Relaxed structures from a DFT study of the aqueous cleavage of the Si-Br bond of Si(SiH3)3-Br (a cluster model of silicon after a halogen's etch) by water (helped by NH4⁺); 3 further explicit waters

They can include metastable forms and fragments. Learned potentials proposed many of the starting structures.

The reactants' complex (1 Br, 21 H, 1 N, 4 O and 4 Si atoms, charge +1, singlet), relaxed in B3LYP-D4 in a continuum of water:
31
pbc="F F F"
Si -2.713 -0.085 1.58
Si -2.058 -0.611 -0.61
Si -2.459 1.002 -2.268
Si -0.113 -1.891 -0.89
Br -3.638 -2.298 -1.088
O 1.708 1.497 -2.161
N 3.429 0.578 -0.131
O 0.697 -1.862 2.842
O -0.204 1.403 -0.198
O 1.398 0.575 1.843
H -2.425 -1.257 2.45
H -4.179 0.161 1.589
H -2.018 1.104 2.13
H -1.338 1.007 -3.242
H -3.717 0.691 -2.994
H -2.58 2.355 -1.667
H 1.131 -1.185 -0.511
H -0.239 -3.126 -0.074
H -0.028 -2.279 -2.323
H 1.479 0.84 -2.835
H 0.943 1.501 -1.535
H 4.197 1.231 0.06
H 3.818 -0.357 -0.296
H 2.889 0.892 -0.974
H 2.774 0.547 0.684
H -0.245 -2.081 2.772
H 1.151 -2.593 2.393
H 0.346 1.141 0.584
H -0.615 2.244 0.053
H 1.129 -0.307 2.209
H 1.48 1.165 2.608

The products' complex (1 Br, 21 H, 1 N, 4 O and 4 Si atoms, charge +1, singlet), relaxed in B3LYP-D4 in a continuum of water:
31
pbc="F F F"
Si -0.96 -1.148 -3.865
Si -0.938 -0.699 -1.555
Si -3.102 -0.227 -0.772
Si -0.104 -2.567 -0.388
Br 3.138 0.276 -0.886
O -0.016 0.687 -1.247
N 2.068 -0.345 2.285
O -0.681 0.459 2.635
O -0.246 2.245 0.796
O 2.225 2.857 1.02
H -1.557 -0.016 -4.623
H -1.766 -2.372 -4.118
H 0.423 -1.376 -4.364
H -4.003 -1.348 -1.149
H -3.622 1.033 -1.366
H -3.101 -0.091 0.709
H -1.11 -3.66 -0.485
H 0.098 -2.238 1.047
H 1.18 -3.057 -0.952
H 0.972 0.576 -1.251
H 2.357 -0.217 1.292
H 2.217 -1.323 2.559
H 2.643 0.262 2.881
H 1.064 -0.098 2.407
H 2.451 3.734 0.669
H -0.934 0.766 3.521
H -1.383 -0.156 2.36
H -0.461 1.608 1.556
H -0.231 1.665 -0.042
H 0.731 2.555 0.923
H 2.647 2.213 0.406

An intermediate (1 Br, 21 H, 1 N, 4 O and 4 Si atoms, charge +1, singlet), relaxed in B3LYP-D4 in a continuum of water:
31
pbc="F F F"
Si 1.453 -0.616 -1.507
Si 0.679 -1.303 0.592
Si 1.689 -0.401 2.499
Si -0.317 -3.414 0.757
Br 3.039 -2.82 0.533
O -0.91 -0.29 0.684
N -1.95 1.989 -1.899
O -0.551 2.268 0.559
O 2.085 2.833 0.434
O -2.643 -0.739 -1.245
H 1.647 -1.767 -2.424
H 0.472 0.308 -2.147
H 2.733 0.127 -1.371
H 1.888 -1.455 3.525
H 0.826 0.657 3.099
H 2.997 0.216 2.168
H -1.802 -3.286 0.83
H 0.138 -4.111 1.986
H 0.008 -4.243 -0.43
H -1.608 -0.492 -0.014
H -0.793 0.722 0.696
H -2.735 2.637 -2.032
H -1.423 2.235 -1.032
H -2.303 1.017 -1.799
H -1.324 2.044 -2.71
H 0.422 2.48 0.529
H -0.923 2.794 1.285
H 2.609 2.18 -0.058
H 2.496 2.86 1.313
H -3.542 -0.982 -0.972
H -2.355 -1.446 -1.847
